Relaxed crystal structures

Hf5BN3 (R3m), relaxed in r2SCAN:
{"group": "R3m", "cell": {"a": 3.233, "c": 39.933}, "sites": [["Hf", "3a", 0, 0, 0.6988], ["Hf", "3a", 0, 0, 0.0985], ["Hf", "3a", 0, 0, 0.5004], ["Hf", "3a", 0, 0, 0.9021], ["Hf", "3a", 0, 0, 0.3005], ["B", "3a", 0, 0, 0.8003], ["N", "3a", 0, 0, 0.3984], ["N", "3a", 0, 0, 0.2033], ["N", "3a", 0, 0, 0.5988]]}

Hf5BN3 (P3m1), relaxed in r2SCAN:
{"group": "P3m1", "cell": {"a": 3.252, "c": 13.173}, "sites": [["Hf", "1a", 0, 0, 0.098], ["Hf", "1b", "1/3", "2/3", 0.298], ["Hf", "1c", "2/3", "1/3", 0.5044], ["Hf", "1a", 0, 0, 0.7101], ["Hf", "1b", "1/3", "2/3", 0.906], ["B", "1a", 0, 0, 0.4032], ["N", "1c", "2/3", "1/3", 0.194], ["N", "1b", "1/3", "2/3", 0.6138], ["N", "1c", "2/3", "1/3", 0.8029]]}

Hf5SiN3 (P3m1), relaxed in r2SCAN:
{"group": "P3m1", "cell": {"a": 3.218, "c": 14.39}, "sites": [["Hf", "1a", 0, 0, 0.0911], ["Hf", "1b", "1/3", "2/3", 0.2678], ["Hf", "1c", "2/3", "1/3", 0.5539], ["Hf", "1a", 0, 0, 0.7331], ["Hf", "1b", "1/3", "2/3", 0.9145], ["Si", "1a", 0, 0, 0.4107], ["N", "1c", "2/3", "1/3", 0.1828], ["N", "1b", "1/3", "2/3", 0.6426], ["N", "1c", "2/3", "1/3", 0.8215]]}

Hf5SiN3 (P63mc), relaxed in r2SCAN:
{"group": "P6_3mc", "cell": {"a": 3.196, "c": 28.984}, "sites": [["Hf", "2a", 0, 0, 0.0456], ["Hf", "2b", "1/3", "2/3", 0.1348], ["Hf", "2b", "1/3", "2/3", 0.2761], ["Hf", "2a", 0, 0, 0.3673], ["Hf", "2b", "1/3", "2/3", 0.9578], ["Si", "2a", 0, 0, 0.2054], ["N", "2b", "1/3", "2/3", 0.5906], ["N", "2b", "1/3", "2/3", 0.8227], ["N", "2b", "1/3", "2/3", 0.4106]]}

BeHf5N3 (P3m1), relaxed in r2SCAN:
{"group": "P3m1", "cell": {"a": 3.212, "c": 13.934}, "sites": [["Hf", "1a", 0, 0, 0.0941], ["Hf", "1b", "1/3", "2/3", 0.2816], ["Hf", "1c", "2/3", "1/3", 0.5333], ["Hf", "1a", 0, 0, 0.7249], ["Hf", "1b", "1/3", "2/3", 0.9117], ["Be", "1a", 0, 0, 0.4086], ["N", "1c", "2/3", "1/3", 0.1872], ["N", "1b", "1/3", "2/3", 0.632], ["N", "1c", "2/3", "1/3", 0.8143]]}

Hf5BN3 (R-3m), relaxed in r2SCAN:
{"group": "R-3m", "cell": {"a": 6.502, "c": 39.567}, "sites": [["Hf", "6c", 0, 0, 0.7015], ["Hf", "18h", 0.4962, 0.5038, 0.7009], ["Hf", "6c", 0, 0, 0.1013], ["Hf", "18h", 0.4999, 0.5001, 0.102], ["Hf", "3b", 0, 0, 0.5], ["Hf", "9d", 0.5, 0, 0.5], ["B", "3a", 0, 0, 0], ["B", "9e", 0.5, 0, 0], ["N", "18h", 0.503, 0.497, 0.4028], ["N", "18h", 0.4978, 0.5022, 0.8004]]}

Hf5BN3 (P3m1), relaxed in PBEsol:
{"group": "P3m1", "cell": {"a": 3.235, "c": 13.058}, "sites": [["Hf", "1a", 0, 0, 0.098], ["Hf", "1b", "1/3", "2/3", 0.2963], ["Hf", "1c", "2/3", "1/3", 0.505], ["Hf", "1a", 0, 0, 0.7094], ["Hf", "1b", "1/3", "2/3", 0.9038], ["B", "1a", 0, 0, 0.4022], ["N", "1c", "2/3", "1/3", 0.1925], ["N", "1b", "1/3", "2/3", 0.612], ["N", "1c", "2/3", "1/3", 0.8042]]}

Hf5BN3 (Cm), relaxed in r2SCAN:
{"group": "Cm", "cell": {"a": 10.266, "b": 4.561, "c": 7.284, "beta": 134.72}, "sites": [["Hf", "2a", 0, 0, 0], ["Hf", "2a", 0.1864, 0, 0.7984], ["Hf", "2a", 0.3748, 0, 0.5904], ["Hf", "2a", 0.5799, 0, 0.3837], ["Hf", "2a", 0.7998, 0, 0.2195], ["B", "2a", 0.4884, 0, 0.9989], ["N", "2a", 0.0917, 0, 0.4027], ["N", "2a", 0.2877, 0, 0.198], ["N", "2a", 0.8855, 0, 0.5916]]}
